Relaxed structures from a DFT study of the reaction O-H* + HfCl4 → O-HfCl3* + HCl (first ligand exchange) on hydroxylated monoclinic HfO2(001), with 7.6 bridging OH per nm²

They can include metastable forms and reference structures, such as a clean host or a free molecule. Learned potentials proposed many of the starting structures, and made any amorphous part.

A slab (Cl4H16Hf33O72), relaxed in r2SCAN+rVV10 with the first 36 atoms held:
125
Lattice="10.179 0 0 0 10.3684 0 0 0 27.5" pbc="T T F"
H 3.292 1.962 6
H 8.381 1.962 6.001
H 3.289 7.146 6
H 8.379 7.145 6
O 3.831 1.323 6.473
O 8.92 1.323 6.473
O 3.829 6.508 6.472
O 8.919 6.507 6.472
H 0.565 0.193 6.641
H 5.654 0.192 6.641
H 0.564 5.377 6.64
H 5.653 5.374 6.643
O 4.339 3.886 6.775
O 9.429 3.885 6.775
O 4.34 9.069 6.774
O 9.429 9.069 6.774
O 1.188 0.791 7.1
O 6.277 0.791 7.099
O 1.187 5.975 7.099
O 6.276 5.973 7.1
Hf 2.993 4.966 7.691
Hf 8.083 4.966 7.691
Hf 2.994 10.15 7.691
Hf 8.083 10.15 7.691
Hf 5.069 2.405 7.925
Hf 10.159 2.406 7.924
Hf 5.069 7.59 7.924
Hf 10.158 7.59 7.924
O 1.733 3.438 8.218
O 6.823 3.437 8.218
O 1.733 8.621 8.218
O 6.823 8.621 8.218
O 3.591 1.225 9.029
O 8.681 1.225 9.029
O 3.591 6.409 9.028
O 8.681 6.409 9.028
O 4.031 3.886 9.324
O 9.124 3.885 9.32
O 4.033 9.069 9.305
O 9.125 9.071 9.307
O 0.82 1.637 9.824
O 5.905 1.647 9.83
O 0.823 6.814 9.826
O 5.902 6.829 9.839
Hf 2.458 2.771 10.208
Hf 7.549 2.775 10.208
Hf 2.462 7.954 10.197
Hf 7.553 7.955 10.197
Hf 4.699 0.217 10.647
Hf 9.782 0.224 10.65
Hf 4.707 5.399 10.664
Hf 9.798 5.399 10.66
O 1.281 9.433 10.947
O 6.384 9.441 10.938
O 1.294 4.24 10.979
O 6.399 4.268 10.951
O 3.13 1.33 11.595
O 8.218 1.333 11.595
O 3.132 6.512 11.604
O 8.225 6.509 11.597
O 3.622 3.847 11.912
O 8.723 3.847 11.905
O 3.611 9.029 11.854
O 8.703 9.028 11.862
O 0.373 0.938 12.513
O 5.451 0.902 12.514
O 0.383 6.102 12.518
O 5.453 6.077 12.544
Hf 7.154 4.941 12.85
Hf 2.047 10.142 12.8
Hf 7.145 10.138 12.808
Hf 2.063 4.948 12.854
Hf 4.272 7.582 13.248
Hf 9.345 7.564 13.25
Hf 4.306 2.391 13.28
Hf 9.391 2.414 13.291
O 5.999 3.455 13.59
O 0.817 8.72 13.633
O 5.918 8.714 13.615
O 0.877 3.529 13.69
O 2.713 1.278 14.164
O 7.837 1.281 14.161
O 2.702 6.471 14.192
O 7.78 6.479 14.166
O 3.138 9.132 14.393
O 8.238 9.135 14.415
O 3.212 3.942 14.53
O 8.293 3.958 14.511
O 5.03 1.692 15.221
O 10.052 6.91 15.192
O 4.939 6.97 15.224
O 10.134 1.687 15.259
Hf 1.71 2.685 15.54
Hf 6.802 2.702 15.522
Hf 1.615 7.938 15.472
Hf 6.724 7.953 15.526
Hf 3.783 0.152 15.77
Hf 8.848 0.165 15.795
Hf 3.806 5.438 15.85
Hf 8.784 5.469 15.898
O 5.554 4.303 16.201
O 0.497 9.546 16.355
O 5.579 9.579 16.369
O 0.395 4.172 16.519
O 7.228 6.385 16.634
O 7.446 1.188 16.691
O 2.491 1.264 16.723
H 6.133 4.963 16.656
O 2.094 6.297 16.652
H 6.226 10.224 16.746
O 2.96 8.858 16.874
O 8.056 8.92 16.922
H 1.117 10.109 16.854
H 9.971 3.583 17.015
O 8.018 3.763 16.991
O 2.851 3.841 17.108
H 3.406 3.208 17.579
H 3.35 8.377 17.612
H 8.489 8.374 17.586
H 7.801 3.754 17.928
Cl 9.608 6.321 18.288
Hf 1.676 5.237 18.351
Cl 4.311 5.969 18.369
Cl 0.916 3.185 19.355
Cl 1.859 6.39 20.396

A slab (Cl4H16Hf33O72), relaxed in r2SCAN+rVV10 with the first 36 atoms held:
125
Lattice="10.179 0 0 0 10.3684 0 0 0 27.5" pbc="T T F"
H 3.292 1.962 6
H 8.381 1.962 6.001
H 3.289 7.146 6
H 8.379 7.145 6
O 3.831 1.323 6.473
O 8.92 1.323 6.473
O 3.829 6.508 6.472
O 8.919 6.507 6.472
H 0.565 0.193 6.641
H 5.654 0.192 6.641
H 0.564 5.377 6.64
H 5.653 5.374 6.643
O 4.339 3.886 6.775
O 9.429 3.885 6.775
O 4.34 9.069 6.774
O 9.429 9.069 6.774
O 1.188 0.791 7.1
O 6.277 0.791 7.099
O 1.187 5.975 7.099
O 6.276 5.973 7.1
Hf 2.993 4.966 7.691
Hf 8.083 4.966 7.691
Hf 2.994 10.15 7.691
Hf 8.083 10.15 7.691
Hf 5.069 2.405 7.925
Hf 10.159 2.406 7.924
Hf 5.069 7.59 7.924
Hf 10.158 7.59 7.924
O 1.733 3.438 8.218
O 6.823 3.437 8.218
O 1.733 8.621 8.218
O 6.823 8.621 8.218
O 3.591 1.225 9.029
O 8.681 1.225 9.029
O 3.591 6.409 9.028
O 8.681 6.409 9.028
O 4.033 3.885 9.307
O 9.125 3.886 9.306
O 4.038 9.074 9.31
O 9.123 9.071 9.321
O 0.81 1.646 9.84
O 5.898 1.656 9.843
O 0.816 6.831 9.83
O 5.899 6.84 9.844
Hf 2.464 2.769 10.199
Hf 7.556 2.77 10.2
Hf 2.463 7.96 10.199
Hf 7.547 7.965 10.209
Hf 4.696 5.397 10.649
Hf 9.79 5.402 10.645
Hf 4.709 0.216 10.656
Hf 9.792 0.216 10.665
O 1.299 4.261 10.933
O 6.391 4.261 10.932
O 1.31 9.456 10.936
O 6.418 9.483 10.93
O 3.137 1.327 11.601
O 8.214 1.33 11.619
O 3.131 6.517 11.591
O 8.217 6.515 11.597
O 3.615 3.834 11.867
O 8.71 3.839 11.862
O 3.637 9.025 11.868
O 8.717 9.035 11.909
O 0.361 0.895 12.542
O 5.433 6.048 12.527
O 0.36 6.083 12.514
O 5.448 0.88 12.562
Hf 2.05 4.942 12.809
Hf 7.151 4.959 12.797
Hf 2.069 10.129 12.826
Hf 7.151 10.131 12.848
Hf 4.301 7.582 13.247
Hf 4.26 2.387 13.268
Hf 9.367 2.394 13.266
Hf 9.392 7.576 13.273
O 6.062 8.559 13.498
O 0.842 3.509 13.61
O 5.94 3.511 13.616
O 0.895 8.654 13.574
O 2.698 1.283 14.174
O 7.786 1.278 14.231
O 2.735 6.457 14.152
O 7.805 6.454 14.173
O 3.154 3.949 14.424
O 8.251 3.956 14.415
O 3.2 9.139 14.435
O 8.313 9.131 14.551
O 10.052 1.766 15.237
O 5.023 6.912 15.239
O 10.123 6.898 15.205
O 4.946 1.818 15.262
Hf 6.71 2.811 15.476
Hf 1.718 7.894 15.488
Hf 6.762 7.908 15.496
Hf 1.654 2.77 15.555
Hf 3.707 0.251 15.846
Hf 3.741 5.377 15.788
Hf 8.866 5.392 15.779
Hf 8.904 0.247 15.857
O 5.603 9.606 15.921
O 0.464 9.489 16.214
H 6.17 10.342 16.23
O 0.497 4.422 16.329
O 5.58 4.427 16.342
O 7.242 1.196 16.727
O 2.239 1.261 16.686
H 1.134 5.065 16.723
O 2.346 6.401 16.689
O 7.596 6.553 16.74
H 1.044 10.089 16.732
H 6.207 5.033 16.781
O 8.034 3.757 16.87
O 2.952 8.949 16.897
O 2.963 3.794 16.959
O 7.808 9.197 17.237
H 3.43 3.192 17.546
H 8.261 8.478 17.702
H 7.99 3.596 17.823
H 2.979 8.755 17.835
Cl 4.728 0.672 18.43
Cl 9.66 0.917 18.391
Hf 7.204 0.542 18.67
Cl 7.158 2.605 19.836
Cl 7.25 9.209 20.296

A slab (Cl4H16Hf33O72), relaxed in r2SCAN+rVV10 with the first 36 atoms held:
125
Lattice="10.179 0 0 0 10.3684 0 0 0 27.5" pbc="T T F"
H 3.292 1.962 6
H 8.381 1.962 6.001
H 3.289 7.146 6
H 8.379 7.145 6
O 3.831 1.323 6.473
O 8.92 1.323 6.473
O 3.829 6.508 6.472
O 8.919 6.507 6.472
H 0.565 0.193 6.641
H 5.654 0.192 6.641
H 0.564 5.377 6.64
H 5.653 5.374 6.643
O 4.339 3.886 6.775
O 9.429 3.885 6.775
O 4.34 9.069 6.774
O 9.429 9.069 6.774
O 1.188 0.791 7.1
O 6.277 0.791 7.099
O 1.187 5.975 7.099
O 6.276 5.973 7.1
Hf 2.993 4.966 7.691
Hf 8.083 4.966 7.691
Hf 2.994 10.15 7.691
Hf 8.083 10.15 7.691
Hf 5.069 2.405 7.925
Hf 10.159 2.406 7.924
Hf 5.069 7.59 7.924
Hf 10.158 7.59 7.924
O 1.733 3.438 8.218
O 6.823 3.437 8.218
O 1.733 8.621 8.218
O 6.823 8.621 8.218
O 3.591 1.225 9.029
O 8.681 1.225 9.029
O 3.591 6.409 9.028
O 8.681 6.409 9.028
O 4.034 3.886 9.306
O 9.123 3.886 9.309
O 4.032 9.07 9.323
O 9.125 9.071 9.316
O 0.818 1.639 9.831
O 5.905 1.639 9.835
O 0.817 6.825 9.831
O 5.908 6.826 9.823
Hf 2.463 2.771 10.197
Hf 7.553 2.77 10.2
Hf 2.458 7.956 10.208
Hf 7.549 7.959 10.203
Hf 4.7 5.405 10.647
Hf 4.706 0.216 10.662
Hf 9.801 0.215 10.658
Hf 9.78 5.404 10.651
O 1.284 4.25 10.945
O 6.381 4.253 10.943
O 1.309 9.444 10.958
O 6.391 9.444 10.953
O 3.129 1.329 11.607
O 8.227 1.324 11.601
O 3.126 6.511 11.597
O 8.218 6.518 11.592
O 3.612 3.844 11.857
O 8.7 3.839 11.868
O 3.628 9.031 11.912
O 8.721 9.03 11.886
O 0.379 0.902 12.532
O 5.457 0.909 12.535
O 0.358 6.096 12.521
O 5.46 6.106 12.503
Hf 2.046 4.959 12.799
Hf 7.143 4.953 12.811
Hf 2.073 10.128 12.847
Hf 7.151 10.129 12.842
Hf 4.272 2.4 13.252
Hf 9.346 2.372 13.261
Hf 4.306 7.577 13.289
Hf 9.387 7.6 13.271
O 0.821 3.526 13.634
O 5.905 3.551 13.63
O 0.916 8.653 13.617
O 5.969 8.676 13.618
O 2.702 1.283 14.205
O 7.768 1.295 14.176
O 2.71 6.465 14.171
O 7.834 6.462 14.159
O 8.242 3.949 14.422
O 3.137 3.95 14.395
O 3.215 9.134 14.55
O 8.278 9.149 14.464
O 10.052 1.727 15.208
O 4.951 1.783 15.224
O 5.05 6.854 15.209
O 10.119 6.898 15.254
Hf 1.619 2.769 15.474
Hf 6.734 2.787 15.544
Hf 1.69 7.85 15.532
Hf 6.818 7.887 15.521
Hf 3.794 5.336 15.772
Hf 8.855 5.361 15.793
H 1.007 0.009 15.853
Hf 3.845 0.256 15.867
Hf 8.732 0.269 15.902
O 0.52 9.604 16.202
O 0.512 4.387 16.341
O 5.549 9.442 16.27
O 5.578 4.392 16.409
O 2.128 1.121 16.671
O 7.251 1.267 16.671
O 2.513 6.448 16.724
O 7.486 6.409 16.704
H 6.219 5.016 16.817
O 2.957 3.679 16.886
O 8.06 3.784 16.947
H 1.124 4.939 16.864
H 6.062 9.934 16.939
O 8 8.987 16.985
O 2.841 8.998 17.122
H 3.406 3.15 17.557
H 8.509 3.204 17.57
H 3.383 8.328 17.56
H 8.481 8.494 17.661
Cl 9.685 1.183 18.305
Hf 1.622 10.298 18.319
Cl 4.283 0.821 18.383
Cl 0.512 8.191 18.833
Cl 1.879 0.475 20.575

A slab (Cl4H16Hf33O72), relaxed in r2SCAN+rVV10 with the first 36 atoms held:
125
Lattice="10.179 0 0 0 10.3684 0 0 0 27.5" pbc="T T F"
H 3.292 1.962 6
H 8.381 1.962 6.001
H 3.289 7.146 6
H 8.379 7.145 6
O 3.831 1.323 6.473
O 8.92 1.324 6.473
O 3.829 6.508 6.472
O 8.919 6.507 6.472
H 0.565 0.193 6.641
H 5.654 0.192 6.641
H 0.564 5.377 6.64
H 5.653 5.374 6.643
O 4.339 3.886 6.775
O 9.429 3.885 6.775
O 4.34 9.07 6.774
O 9.429 9.07 6.774
O 1.188 0.791 7.1
O 6.277 0.791 7.099
O 1.187 5.975 7.099
O 6.276 5.973 7.1
Hf 2.993 4.966 7.691
Hf 8.083 4.966 7.691
Hf 2.994 10.15 7.691
Hf 8.083 10.15 7.691
Hf 5.069 2.406 7.925
Hf 10.158 2.406 7.924
Hf 5.069 7.59 7.924
Hf 10.158 7.59 7.924
O 1.733 3.438 8.218
O 6.823 3.437 8.218
O 1.733 8.621 8.218
O 6.823 8.621 8.218
O 3.591 1.225 9.029
O 8.681 1.225 9.029
O 3.592 6.409 9.028
O 8.681 6.409 9.028
O 4.031 3.886 9.324
O 9.124 3.885 9.32
O 4.033 9.069 9.305
O 9.125 9.071 9.307
O 0.82 1.638 9.824
O 5.905 1.647 9.83
O 0.822 6.814 9.825
O 5.902 6.829 9.839
Hf 2.458 2.771 10.209
Hf 7.548 2.776 10.208
Hf 2.462 7.955 10.197
Hf 7.554 7.956 10.197
Hf 4.699 0.218 10.647
Hf 9.782 0.225 10.65
Hf 4.708 5.399 10.664
Hf 9.798 5.399 10.66
O 1.281 9.433 10.947
O 6.384 9.442 10.937
O 1.294 4.24 10.979
O 6.4 4.268 10.95
O 3.13 1.33 11.595
O 8.218 1.333 11.595
O 3.132 6.513 11.603
O 8.226 6.509 11.597
O 3.622 3.848 11.912
O 8.723 3.847 11.906
O 3.611 9.029 11.855
O 8.703 9.029 11.861
O 0.373 0.939 12.512
O 5.451 0.902 12.514
O 0.384 6.102 12.518
O 5.453 6.077 12.543
Hf 2.047 10.142 12.801
Hf 7.145 10.139 12.808
Hf 2.063 4.948 12.854
Hf 7.155 4.942 12.85
Hf 4.273 7.582 13.248
Hf 9.346 7.564 13.249
Hf 4.306 2.392 13.28
Hf 9.391 2.414 13.291
O 6 3.455 13.589
O 0.817 8.72 13.633
O 5.919 8.714 13.615
O 0.876 3.53 13.691
O 2.713 1.279 14.164
O 7.837 1.282 14.161
O 2.702 6.471 14.192
O 7.779 6.48 14.166
O 3.138 9.132 14.394
O 8.239 9.136 14.414
O 3.213 3.942 14.53
O 8.293 3.959 14.511
O 5.03 1.693 15.221
O 10.053 6.909 15.191
O 4.94 6.97 15.223
O 10.134 1.686 15.258
Hf 1.71 2.685 15.541
Hf 6.802 2.703 15.522
Hf 1.615 7.938 15.472
Hf 6.725 7.953 15.525
Hf 3.783 0.153 15.771
Hf 8.848 0.166 15.794
Hf 3.806 5.439 15.85
Hf 8.785 5.469 15.899
O 5.556 4.306 16.198
O 0.496 9.546 16.354
O 5.58 9.581 16.367
O 0.396 4.17 16.523
O 7.228 6.384 16.634
O 7.446 1.188 16.69
O 2.489 1.264 16.723
H 6.134 4.966 16.652
O 2.095 6.299 16.653
H 6.226 10.226 16.743
O 2.961 8.858 16.872
O 8.056 8.92 16.92
H 1.117 10.108 16.855
H 9.971 3.582 17.02
O 8.018 3.763 16.992
O 2.851 3.843 17.108
H 3.406 3.21 17.58
H 3.334 8.388 17.626
H 8.486 8.375 17.588
H 7.795 3.76 17.927
Cl 9.607 6.319 18.289
Hf 1.679 5.241 18.354
Cl 4.313 5.967 18.37
Cl 0.928 3.192 19.367
Cl 1.862 6.414 20.388

A slab (H16Hf32O72), relaxed in r2SCAN+rVV10 with the first 36 atoms held:
120
Lattice="10.179 0 0 0 10.3684 0 0 0 27.5" pbc="T T F"
H 3.292 1.962 6
H 8.381 1.962 6.001
H 3.289 7.146 6
H 8.379 7.145 6
O 3.831 1.323 6.473
O 8.92 1.324 6.473
O 3.829 6.508 6.472
O 8.919 6.507 6.472
H 0.565 0.193 6.641
H 5.654 0.192 6.641
H 0.564 5.377 6.64
H 5.653 5.374 6.643
O 4.339 3.886 6.775
O 9.429 3.885 6.775
O 4.34 9.07 6.774
O 9.429 9.07 6.774
O 1.188 0.791 7.1
O 6.277 0.791 7.099
O 1.187 5.975 7.099
O 6.276 5.973 7.1
Hf 2.993 4.966 7.691
Hf 8.083 4.966 7.691
Hf 2.994 10.15 7.691
Hf 8.083 10.15 7.691
Hf 5.069 2.406 7.925
Hf 10.158 2.406 7.924
Hf 5.069 7.59 7.924
Hf 10.158 7.59 7.924
O 1.733 3.438 8.218
O 6.823 3.437 8.218
O 1.733 8.621 8.218
O 6.823 8.621 8.218
O 3.591 1.225 9.029
O 8.681 1.225 9.029
O 3.592 6.409 9.028
O 8.681 6.409 9.028
O 4.034 3.887 9.313
O 9.123 3.887 9.313
O 4.034 9.071 9.312
O 9.123 9.071 9.312
O 0.815 1.643 9.834
O 5.905 1.643 9.834
O 0.815 6.826 9.834
O 5.905 6.827 9.834
Hf 2.463 2.771 10.203
Hf 7.552 2.771 10.203
Hf 2.463 7.955 10.202
Hf 7.552 7.955 10.203
Hf 4.699 0.218 10.656
Hf 9.789 0.218 10.655
Hf 4.7 5.402 10.655
Hf 9.789 5.402 10.655
O 1.297 4.257 10.948
O 6.387 4.257 10.948
O 1.297 9.441 10.948
O 6.387 9.442 10.948
O 3.13 1.327 11.597
O 8.219 1.327 11.597
O 3.13 6.511 11.597
O 8.219 6.511 11.597
O 3.622 3.839 11.878
O 8.712 3.839 11.878
O 3.623 9.023 11.877
O 8.712 9.023 11.878
O 0.363 0.905 12.533
O 5.452 0.905 12.533
O 0.363 6.089 12.533
O 5.452 6.089 12.533
Hf 2.055 4.948 12.82
Hf 7.145 4.948 12.82
Hf 2.056 10.132 12.82
Hf 7.145 10.133 12.82
Hf 4.288 2.4 13.273
Hf 9.378 2.4 13.274
Hf 4.288 7.584 13.273
Hf 9.378 7.584 13.273
O 0.859 3.51 13.628
O 5.949 3.51 13.628
O 0.859 8.694 13.628
O 5.949 8.694 13.628
O 2.712 1.281 14.171
O 7.802 1.282 14.171
O 2.712 6.466 14.171
O 7.802 6.466 14.171
O 3.172 3.947 14.44
O 8.262 3.947 14.44
O 3.173 9.131 14.44
O 8.262 9.132 14.44
O 5.001 1.757 15.271
O 10.09 1.757 15.272
O 5.001 6.941 15.271
O 10.091 6.941 15.271
Hf 1.679 2.76 15.545
Hf 6.768 2.76 15.544
Hf 1.679 7.944 15.544
Hf 6.768 7.944 15.544
Hf 3.747 0.214 15.792
Hf 8.837 0.214 15.792
Hf 3.747 5.399 15.792
Hf 8.837 5.398 15.792
O 0.483 4.398 16.339
O 5.572 4.398 16.338
O 0.482 9.582 16.339
O 5.572 9.582 16.338
O 2.398 1.292 16.718
O 7.487 1.292 16.718
O 2.398 6.476 16.718
O 7.487 6.476 16.718
H 1.103 5.005 16.792
H 6.193 5.005 16.792
H 1.102 10.189 16.793
H 6.193 10.189 16.792
O 2.921 3.848 16.996
O 8.01 3.848 16.996
O 2.92 9.032 16.995
O 8.009 9.032 16.996
H 3.451 3.205 17.472
H 8.538 3.205 17.474
H 3.451 8.391 17.473
H 8.539 8.391 17.474

A slab (Cl3H15Hf33O72), relaxed in r2SCAN+rVV10 with the first 36 atoms held:
123
Lattice="10.179 0 0 0 10.3684 0 0 0 27.5" pbc="T T F"
H 3.292 1.962 6
H 8.381 1.962 6.001
H 3.289 7.146 6
H 8.379 7.145 6
O 3.831 1.323 6.473
O 8.92 1.323 6.473
O 3.829 6.508 6.472
O 8.919 6.507 6.472
H 0.565 0.193 6.641
H 5.654 0.192 6.641
H 0.564 5.377 6.64
H 5.653 5.374 6.643
O 4.339 3.886 6.775
O 9.429 3.885 6.775
O 4.34 9.069 6.774
O 9.429 9.069 6.774
O 1.188 0.791 7.1
O 6.277 0.791 7.099
O 1.187 5.975 7.099
O 6.276 5.973 7.1
Hf 2.993 4.966 7.691
Hf 8.083 4.966 7.691
Hf 2.994 10.15 7.691
Hf 8.083 10.15 7.691
Hf 5.069 2.405 7.925
Hf 10.159 2.406 7.924
Hf 5.069 7.59 7.924
Hf 10.158 7.59 7.924
O 1.733 3.438 8.218
O 6.823 3.437 8.218
O 1.733 8.621 8.218
O 6.823 8.621 8.218
O 3.591 1.225 9.029
O 8.681 1.225 9.029
O 3.591 6.409 9.028
O 8.681 6.409 9.028
O 4.035 3.885 9.307
O 9.123 3.885 9.307
O 4.033 9.071 9.316
O 9.124 9.072 9.319
O 0.814 1.644 9.841
O 5.905 1.64 9.833
O 0.815 6.833 9.829
O 5.907 6.828 9.831
Hf 2.465 2.772 10.202
Hf 7.552 2.77 10.196
Hf 2.457 7.964 10.204
Hf 7.552 7.956 10.207
Hf 4.7 5.401 10.647
Hf 9.789 5.402 10.646
Hf 4.703 0.217 10.659
Hf 9.796 0.213 10.664
O 1.302 4.263 10.932
O 6.382 4.255 10.94
O 6.391 9.445 10.951
O 1.306 9.453 10.957
O 3.13 1.328 11.613
O 8.221 1.33 11.603
O 3.128 6.516 11.59
O 8.221 6.512 11.593
O 3.626 3.837 11.867
O 8.706 3.845 11.862
O 3.622 9.03 11.892
O 8.715 9.029 11.898
O 5.459 0.902 12.528
O 0.368 6.087 12.509
O 5.444 6.086 12.522
O 0.363 0.898 12.55
Hf 2.067 4.964 12.803
Hf 7.136 4.952 12.812
Hf 7.144 10.125 12.834
Hf 2.07 10.143 12.852
Hf 9.35 2.398 13.248
Hf 4.282 2.387 13.274
Hf 4.27 7.577 13.267
Hf 9.396 7.566 13.278
O 0.846 3.515 13.601
O 5.95 3.498 13.633
O 0.896 8.675 13.612
O 5.962 8.67 13.612
O 2.722 1.296 14.22
O 7.801 1.268 14.186
O 7.798 6.449 14.156
O 2.724 6.464 14.159
O 8.251 3.936 14.421
O 3.159 3.962 14.408
O 8.273 9.099 14.48
O 3.21 9.157 14.486
O 5.024 1.725 15.233
O 10.063 1.777 15.229
O 5.01 6.898 15.234
O 10.116 6.89 15.216
Hf 6.773 2.736 15.509
Hf 1.633 2.796 15.467
Hf 6.708 7.941 15.526
Hf 1.653 8.004 15.588
Hf 8.991 0.14 15.76
Hf 3.735 5.397 15.783
Hf 8.841 5.401 15.77
Hf 3.831 0.181 15.887
O 0.453 9.524 16.241
O 0.492 4.419 16.313
O 5.593 4.389 16.287
O 5.617 9.55 16.301
O 2.132 1.186 16.721
H 1.129 5.083 16.673
O 2.368 6.436 16.711
O 7.565 6.544 16.714
H 1.475 0.446 16.787
O 7.492 1.175 16.773
O 2.975 3.694 16.848
H 6.195 4.955 16.804
O 8.027 3.777 16.92
O 2.954 9.023 17.027
O 8.034 9.059 17.135
H 8.476 8.309 17.555
H 8.33 3.338 17.718
H 3.141 3.353 17.729
H 3.415 8.494 17.689
Hf 6.55 10.241 18.084
Cl 4.606 1.303 18.35
Cl 5.634 8.243 19.104
Cl 7.937 0.582 19.879

A slab (Cl3H15Hf33O72), relaxed in r2SCAN+rVV10 with the first 36 atoms held:
123
Lattice="10.179 0 0 0 10.3684 0 0 0 27.5" pbc="T T F"
H 3.292 1.962 6
H 8.381 1.962 6.001
H 3.289 7.146 6
H 8.379 7.145 6
O 3.831 1.323 6.473
O 8.92 1.323 6.473
O 3.829 6.508 6.472
O 8.919 6.507 6.472
H 0.565 0.193 6.641
H 5.654 0.192 6.641
H 0.564 5.377 6.64
H 5.653 5.374 6.643
O 4.339 3.886 6.775
O 9.429 3.885 6.775
O 4.34 9.069 6.774
O 9.429 9.069 6.774
O 1.188 0.791 7.1
O 6.277 0.791 7.099
O 1.187 5.975 7.099
O 6.276 5.973 7.1
Hf 2.993 4.966 7.691
Hf 8.083 4.966 7.691
Hf 2.994 10.15 7.691
Hf 8.083 10.15 7.691
Hf 5.069 2.405 7.925
Hf 10.159 2.406 7.924
Hf 5.069 7.59 7.924
Hf 10.158 7.59 7.924
O 1.733 3.438 8.218
O 6.823 3.437 8.218
O 1.733 8.621 8.218
O 6.823 8.621 8.218
O 3.591 1.225 9.029
O 8.681 1.225 9.029
O 3.591 6.409 9.028
O 8.681 6.409 9.028
O 4.035 3.885 9.309
O 9.123 3.887 9.31
O 4.033 9.07 9.314
O 9.123 9.071 9.32
O 0.813 1.644 9.84
O 5.907 1.638 9.828
O 0.815 6.83 9.831
O 5.907 6.825 9.83
Hf 2.463 2.772 10.202
Hf 7.551 2.771 10.199
Hf 2.459 7.961 10.205
Hf 7.551 7.954 10.205
Hf 4.701 0.218 10.653
Hf 9.795 0.215 10.665
Hf 4.698 5.401 10.651
Hf 9.789 5.404 10.651
O 6.379 4.249 10.949
O 1.298 4.262 10.941
O 1.301 9.445 10.957
O 6.389 9.441 10.952
O 3.135 1.326 11.595
O 8.219 1.331 11.606
O 3.128 6.515 11.597
O 8.221 6.513 11.593
O 3.621 3.84 11.87
O 8.708 3.847 11.867
O 3.625 9.028 11.887
O 8.712 9.027 11.9
O 0.36 0.899 12.546
O 5.466 0.911 12.52
O 0.365 6.091 12.525
O 5.451 6.093 12.519
Hf 2.056 4.947 12.817
Hf 7.143 4.959 12.814
Hf 2.069 10.138 12.846
Hf 7.138 10.125 12.826
Hf 4.28 2.388 13.266
Hf 9.366 2.408 13.255
Hf 4.275 7.577 13.268
Hf 9.393 7.578 13.284
O 0.851 3.505 13.607
O 5.941 3.522 13.648
O 0.877 8.693 13.635
O 5.962 8.672 13.615
O 2.731 1.29 14.166
O 7.79 1.275 14.192
O 2.709 6.468 14.171
O 7.811 6.457 14.16
O 8.249 3.945 14.427
O 3.165 3.951 14.423
O 3.199 9.145 14.474
O 8.271 9.117 14.488
O 5.014 1.738 15.232
O 10.05 1.769 15.241
O 5.011 6.881 15.229
O 10.107 6.932 15.259
Hf 1.669 2.748 15.527
Hf 6.745 2.765 15.509
Hf 6.699 7.938 15.536
Hf 1.709 7.934 15.558
Hf 8.898 0.209 15.749
Hf 3.738 5.37 15.8
Hf 8.845 5.404 15.782
Hf 3.778 0.212 15.886
O 0.479 4.397 16.325
O 5.573 4.378 16.336
O 5.619 9.535 16.328
O 0.473 9.578 16.308
O 2.219 1.2 16.634
O 2.379 6.431 16.714
O 7.552 6.535 16.714
H 1.112 10.249 16.677
O 7.453 1.195 16.77
H 1.107 5.01 16.764
O 2.934 3.773 16.95
O 8.008 3.788 16.929
H 6.179 4.936 16.858
O 2.928 8.989 17.003
O 8.04 9.073 17.121
H 3.424 3.191 17.54
H 8.533 8.377 17.572
H 8.364 3.317 17.686
H 3.389 8.461 17.664
Hf 6.513 10.216 18.091
Cl 4.611 1.316 18.396
Cl 5.611 8.241 19.136
Cl 8.008 0.522 19.822
